Relaxed structures: P63/mmc Co(0001) on F-43m CdSe(110)

10 cells of Co(0001) on 2 of CdSe(110), with [1-100] along [1-10]; the film is strained by +1.2% and −0.9% in the plane and −0.1% along its normal. The learned potential PET-MAD placed the film on the substrate, for up to three pairs of terminations. DFT then relaxed up to 6 Å on each side of the interface, with the rest of the substrate held and the rest of the film rigid, and the same atoms of each slab alone.

The interface (Cd22Co60Se22), relaxed in r2SCAN+rVV10:
104
Lattice="4.3211 0 0 0 12.2218 0 0 0 48" pbc="T T F"
Se 2.166 1.693 7.027
Se 2.166 7.804 7.027
Cd 0.005 0.479 7.759
Cd 0.005 6.59 7.759
Cd 2.165 3.071 9.251
Cd 2.165 9.182 9.251
Se 0.004 4.598 9.421
Se 0.004 10.708 9.421
Se 2.165 1.574 11.489
Se 2.165 7.685 11.489
Cd 0.005 0.041 11.578
Cd 0.005 6.152 11.578
Cd 2.161 3.056 13.683
Se 0 4.583 13.683
Cd 2.161 9.166 13.683
Se 0 10.694 13.683
Cd 0 0 15.844
Se 2.161 1.528 15.844
Cd 0 6.111 15.844
Se 2.161 7.639 15.844
Cd 2.161 3.056 18.004
Se 0 4.583 18.004
Cd 2.161 9.166 18.004
Se 0 10.694 18.004
Cd 0 0 20.165
Se 2.161 1.528 20.165
Cd 0 6.111 20.165
Se 2.161 7.639 20.165
Cd 2.161 3.056 22.325
Se 0 4.583 22.325
Cd 2.161 9.166 22.325
Se 0 10.694 22.325
Cd 4.301 0.087 24.397
Cd 0.011 6.195 24.399
Se 2.144 1.572 24.499
Se 2.168 7.681 24.5
Se 0.045 4.621 26.504
Se 4.257 10.727 26.497
Cd 2.207 3.112 26.65
Cd 2.096 9.216 26.654
Cd 4.063 11.751 28.844
Cd 0.173 5.659 28.852
Se 2.354 1.886 28.989
Se 1.893 8.003 28.996
Co 3.201 3.166 30.914
Co 1.062 9.299 30.932
Co 3.209 0.696 31.025
Co 1.054 1.909 31.019
Co 1.044 6.782 31.043
Co 3.25 8.029 30.992
Co 1.018 4.364 31.093
Co 3.183 5.557 31.122
Co 3.224 10.473 31.084
Co 1.065 11.665 31.116
Co 3.949 1.938 32.942
Co 1.806 8.045 32.929
Co 1.787 0.709 32.982
Co 1.798 3.137 32.95
Co 3.934 4.35 32.994
Co 1.775 5.595 33.01
Co 3.956 6.825 32.982
Co 3.975 9.241 32.958
Co 1.79 10.457 32.991
Co 3.94 11.712 32.995
Co 3.212 0.705 35.033
Co 1.041 1.928 35.018
Co 3.2 3.145 35.037
Co 1.049 4.367 35.033
Co 3.22 5.595 35.035
Co 1.054 6.82 35.031
Co 3.2 8.041 35.024
Co 1.047 9.258 35.032
Co 3.216 10.48 35.03
Co 1.055 11.704 35.034
Co 1.786 0.705 36.994
Co 3.947 1.927 36.994
Co 1.786 3.149 36.994
Co 3.947 4.371 36.994
Co 1.786 5.593 36.994
Co 3.947 6.816 36.994
Co 1.786 8.038 36.994
Co 3.947 9.26 36.994
Co 1.786 10.482 36.994
Co 3.947 11.704 36.994
Co 3.227 0.705 38.992
Co 1.066 1.927 38.992
Co 3.227 3.149 38.992
Co 1.066 4.371 38.992
Co 3.227 5.593 38.992
Co 1.066 6.816 38.992
Co 3.227 8.038 38.992
Co 1.066 9.26 38.992
Co 3.227 10.482 38.992
Co 1.066 11.704 38.992
Co 1.786 0.705 40.991
Co 3.947 1.927 40.991
Co 1.786 3.149 40.991
Co 3.947 4.371 40.991
Co 1.786 5.593 40.991
Co 3.947 6.816 40.991
Co 1.786 8.038 40.991
Co 3.947 9.26 40.991
Co 1.786 10.482 40.991
Co 3.947 11.704 40.991

The strained slab of P63/mmc Co(0001) alone (Co60), relaxed in r2SCAN+rVV10:
60
Lattice="4.3211 0 0 0 12.2218 0 0 0 23.04" pbc="T T F"
Co 3.209 0.709 6.565
Co 1.048 1.932 6.565
Co 3.209 3.154 6.565
Co 1.048 4.376 6.565
Co 3.209 5.598 6.565
Co 1.048 6.82 6.565
Co 3.209 8.043 6.565
Co 1.048 9.265 6.565
Co 3.209 10.487 6.565
Co 1.048 11.709 6.565
Co 1.784 0.709 8.489
Co 3.945 1.932 8.489
Co 1.784 3.154 8.489
Co 3.945 4.376 8.489
Co 1.784 5.598 8.489
Co 3.945 6.82 8.489
Co 1.784 8.043 8.489
Co 3.945 9.265 8.489
Co 1.784 10.487 8.489
Co 3.945 11.709 8.489
Co 3.209 0.709 10.549
Co 1.048 1.932 10.549
Co 3.209 3.154 10.549
Co 1.048 4.376 10.549
Co 3.209 5.598 10.549
Co 1.048 6.82 10.549
Co 3.209 8.042 10.549
Co 1.048 9.265 10.549
Co 3.209 10.487 10.549
Co 1.048 11.709 10.549
Co 1.775 0.709 12.519
Co 3.936 1.932 12.519
Co 1.775 3.154 12.519
Co 3.936 4.376 12.519
Co 1.775 5.598 12.519
Co 3.936 6.82 12.519
Co 1.775 8.042 12.519
Co 3.936 9.265 12.519
Co 1.775 10.487 12.519
Co 3.936 11.709 12.519
Co 3.216 0.709 14.518
Co 1.055 1.932 14.518
Co 3.216 3.154 14.518
Co 1.055 4.376 14.518
Co 3.216 5.598 14.518
Co 1.055 6.82 14.518
Co 3.216 8.042 14.518
Co 1.055 9.265 14.518
Co 3.216 10.487 14.518
Co 1.055 11.709 14.518
Co 1.775 0.709 16.516
Co 3.936 1.932 16.516
Co 1.775 3.154 16.516
Co 3.936 4.376 16.516
Co 1.775 5.598 16.516
Co 3.936 6.82 16.516
Co 1.775 8.042 16.516
Co 3.936 9.265 16.516
Co 1.775 10.487 16.516
Co 3.936 11.709 16.516
